Relaxed surfaces of CuPd6Fe (Fm-3m)

Miller indices refer to the conventional cell with roughly a = 7.7 Å. A slab's termination, or an adsorbate's site, needn't be the most stable one. Unless it was free, the lattice is the bulk crystal's, which may come from another functional.

A (111) slab (3 Cu, 3 Fe and 18 Pd atoms, net moment 15.3 μB), relaxed in r2SCAN with the first 8 atoms held:
24
Lattice="5.4453 0 0 -2.7226 4.7158 0 0 0 25.3952" pbc="T T F"
Pd 0 1.572 11.586
Fe 2.723 1.572 11.586
Pd -1.361 3.93 11.586
Pd 1.361 3.93 11.586
Pd 1.361 0.786 13.809
Pd 4.084 0.786 13.809
Cu 0 3.144 13.809
Pd 2.723 3.144 13.809
Pd 1.35 0.779 7.121
Pd 4.095 0.779 7.121
Pd 2.723 3.157 7.121
Fe 0 3.144 7.284
Cu 0 0 9.338
Pd 2.723 0.006 9.359
Pd 1.367 2.355 9.359
Pd 4.078 2.355 9.359
Pd -1.355 2.361 16.027
Pd 1.355 2.361 16.027
Pd 0 4.709 16.027
Fe 0 0 16.094
Cu 2.723 1.572 18.157
Pd 0 1.554 18.253
Pd -1.376 3.939 18.253
Pd 1.376 3.939 18.253

A (100) slab (3 Cu, 3 Fe and 18 Pd atoms, net moment 15.4 μB), relaxed in r2SCAN with the first 8 atoms held:
24
Lattice="5.4453 0 0 0 5.4453 0 0 0 23.906" pbc="T T F"
Fe 0 0 10.99
Pd 2.723 0 10.99
Pd 0 2.723 10.99
Cu 2.723 2.723 10.99
Pd 1.361 1.361 12.916
Pd 4.084 1.361 12.916
Pd 1.361 4.084 12.916
Pd 4.084 4.084 12.916
Pd 2.723 0 7.08
Pd 0 2.723 7.08
Cu 0 0 7.248
Fe 2.723 2.723 7.337
Pd 1.359 1.359 9.046
Pd 4.087 1.359 9.046
Pd 1.359 4.087 9.046
Pd 4.087 4.087 9.046
Cu 0 0 14.849
Pd 2.723 0 14.835
Pd 0 2.723 14.835
Fe 2.723 2.723 14.904
Pd 1.367 1.367 16.721
Pd 4.078 1.367 16.721
Pd 1.367 4.078 16.721
Pd 4.078 4.078 16.721

A (110) slab (4 Cu, 4 Fe and 24 Pd atoms, net moment 21.1 μB), relaxed in r2SCAN with the first 16 atoms held:
32
Lattice="5.4453 0 0 0 7.7008 0 0 0 23.8093" pbc="T T F"
Pd 1.361 1.925 9.863
Pd 4.084 1.925 9.863
Pd 1.361 5.776 9.863
Pd 4.084 5.776 9.863
Pd 0 0 11.224
Fe 2.723 0 11.224
Pd 0 3.85 11.224
Cu 2.723 3.85 11.224
Pd 1.361 1.925 12.585
Pd 4.084 1.925 12.585
Pd 1.361 5.776 12.585
Pd 4.084 5.776 12.585
Cu 0 0 13.947
Pd 2.723 0 13.947
Fe 0 3.85 13.947
Pd 2.723 3.85 13.947
Pd 1.322 1.978 7.197
Pd 4.123 1.978 7.197
Pd 1.322 5.722 7.197
Pd 4.123 5.722 7.197
Fe 0 3.85 8.437
Cu 0 0 8.456
Pd 2.723 0 8.494
Pd 2.723 3.85 8.516
Pd 1.365 1.89 15.391
Pd 4.08 1.89 15.391
Pd 1.365 5.811 15.391
Pd 4.08 5.811 15.391
Fe 2.723 0 16.445
Pd 0 3.85 16.536
Cu 2.723 3.85 16.478
Pd 0 0 16.683

A (311) slab (5 Cu, 5 Fe and 30 Pd atoms, net moment 25.9 μB), relaxed in r2SCAN with the first 16 atoms held:
40
Lattice="5.4453 0 0 -2.7226 9.03 0 0 0 24.7285" pbc="T T F"
Pd 0 2.463 10.623
Fe 2.723 2.463 10.623
Pd -1.361 6.978 10.623
Pd 1.361 6.978 10.623
Pd 1.361 0.41 11.784
Pd 4.084 0.41 11.784
Cu 0 4.925 11.784
Pd 2.723 4.925 11.784
Pd 1.361 2.873 12.945
Pd 4.084 2.873 12.945
Pd 0 7.388 12.945
Fe 2.723 7.388 12.945
Pd 0 0.821 14.106
Cu 2.723 0.821 14.106
Pd -1.361 5.336 14.106
Pd 1.361 5.336 14.106
Pd 0 4.383 7.186
Pd -1.356 8.522 7.271
Pd 1.356 8.522 7.271
Cu 2.723 4.059 7.353
Pd 2.723 6.461 8.208
Pd 1.357 2.06 8.251
Pd 4.089 2.06 8.251
Fe 0 6.594 8.346
Cu 0 0.003 9.473
Pd 2.723 0.065 9.496
Pd -1.353 4.497 9.507
Pd 1.353 4.497 9.507
Pd 2.723 3.221 15.231
Pd -1.374 7.809 15.234
Pd 1.374 7.809 15.234
Fe 0 3.305 15.26
Cu 2.723 5.742 16.375
Pd 1.356 1.215 16.521
Pd 4.089 1.215 16.521
Pd 0 5.908 16.596
Fe 0 8.285 17.325
Pd 1.343 3.758 17.422
Pd 4.103 3.758 17.422
Pd 2.723 8.044 17.563
